Relaxed structures: GaAs0.9375P0.0625/Al0.8125Ga0.1875As on Al0.8125Ga0.1875As(001)

Each layer is strained to the substrate's lattice, and an alloy is one quasirandom cell.

Bulk GaAs0.9375P0.0625, strained in its (001) plane (GaAs0.9375P0.0625), relaxed in r2SCAN+rVV10:
{"group": "P-4m2", "cell": {"a": 8.009, "c": 11.228}, "sites": [["As", "1a", 0, 0, 0], ["As", "1b", 0.5, 0.5, 0], ["As", "1c", 0.5, 0.5, 0.5], ["As", "2g", 0, 0.5, 0.0001], ["As", "2g", 0, 0.5, 0.5001], ["As", "8l", 0.2489, 0.2491, 0.7489], ["Ga", "4j", 0, 0.2443, 0.6215], ["Ga", "4j", 0, 0.25, 0.1252], ["Ga", "4k", 0.2491, 0.5, 0.8741], ["Ga", "4k", 0.2497, 0.5, 0.375], ["P", "1d", 0, 0, 0.5]]}

A superlattice of the two layers (19 Al, 47 As, 29 Ga and 1 P atoms), relaxed in r2SCAN:
96
Lattice="8.0087 0 0 0 8.0087 0 0 0 33.8338" pbc="T T T"
Ga 4.006 0 0.69
Ga 8.007 0.001 0.688
Ga 4.006 4.004 0.69
Ga 8.007 4.003 0.69
As 2 0.001 2.099
As 6.008 0.002 2.1
As 2.001 4.004 2.099
As 6.008 4.002 2.101
Ga 1.998 2.002 3.512
Ga 6.011 2.002 3.514
Ga 2.001 6.007 3.506
Ga 6.008 6.007 3.506
As 0 2.002 4.935
As 4.004 2.002 4.914
As 0 6.007 4.916
As 4.004 6.007 4.911
Ga 4.005 -0.001 6.319
Ga 0 4.015 6.338
Ga 4.005 4.005 6.319
Ga 0 7.998 6.338
As 2.012 4.014 7.737
As 5.998 4.014 7.737
As 2.012 7.999 7.737
As 5.997 7.999 7.737
Ga 2.006 2.002 9.126
Ga 6.004 2.002 9.126
Ga 2.049 6.007 9.165
Ga 5.96 6.007 9.165
As 0 2.002 10.53
As 4.005 2.002 10.532
As 0 6.007 10.528
P 4.004 6.007 10.53
Ga 0 4.007 11.933
Ga 4.004 4.051 11.895
Ga 0 8.006 11.935
Ga 4.004 7.962 11.894
As 2.012 4.013 13.323
As 5.997 4.014 13.323
As 2.013 8 13.325
As 5.996 8 13.324
Ga 2.014 2.004 14.726
Ga 5.994 2.004 14.724
Ga 2.003 6.005 14.742
Ga 6.006 6.005 14.742
As 8.007 2.002 16.132
As 4.006 1.999 16.154
As 0 6.008 16.153
As 4.005 6.009 16.155
Al 0.001 4.001 17.548
Al 0 0.004 17.553
Ga 4.005 4.005 17.561
Al 4.004 8.008 17.566
As 2 0.002 18.971
As 6.009 0.005 18.97
As 1.996 4.001 18.97
As 6.012 3.999 18.97
Al 2.002 2.003 20.385
Al 6.006 2.003 20.39
Al 2 6.005 20.378
Ga 6.007 6.005 20.383
As 0 2.003 21.799
As 4.003 1.998 21.797
As 0.004 6.007 21.799
As 4.001 6.011 21.795
Al 4.006 0 23.215
Al 8.008 0 23.212
Ga 4.005 4.005 23.208
Al 8.007 4.004 23.208
As 6.006 0 24.627
As 1.999 4.005 24.626
As 6.009 4.004 24.627
As 2.003 8.007 24.626
Al 2.003 2.003 26.039
Al 6.005 2.003 26.039
Al 2.003 6.005 26.039
Al 6.005 6.005 26.039
As 4.005 1.998 27.454
As 8.007 2.003 27.452
As 0 6.006 27.452
As 4.004 6.009 27.452
Al 0 4.006 28.864
Ga 4.005 4.005 28.869
Al 0 8.008 28.867
Al 4.004 8.006 28.872
As 2.001 0.001 30.282
As 6.007 0.003 30.281
As 1.999 4.003 30.284
As 6.01 4.001 30.284
Al 2.004 2.001 31.698
Al 6.004 2.001 31.701
Al 2.001 6.007 31.691
Ga 6.007 6.006 31.698
As 0 2.004 33.104
As 4.004 2.002 33.107
As 0.002 6.005 33.108
As 4.001 6.006 33.108
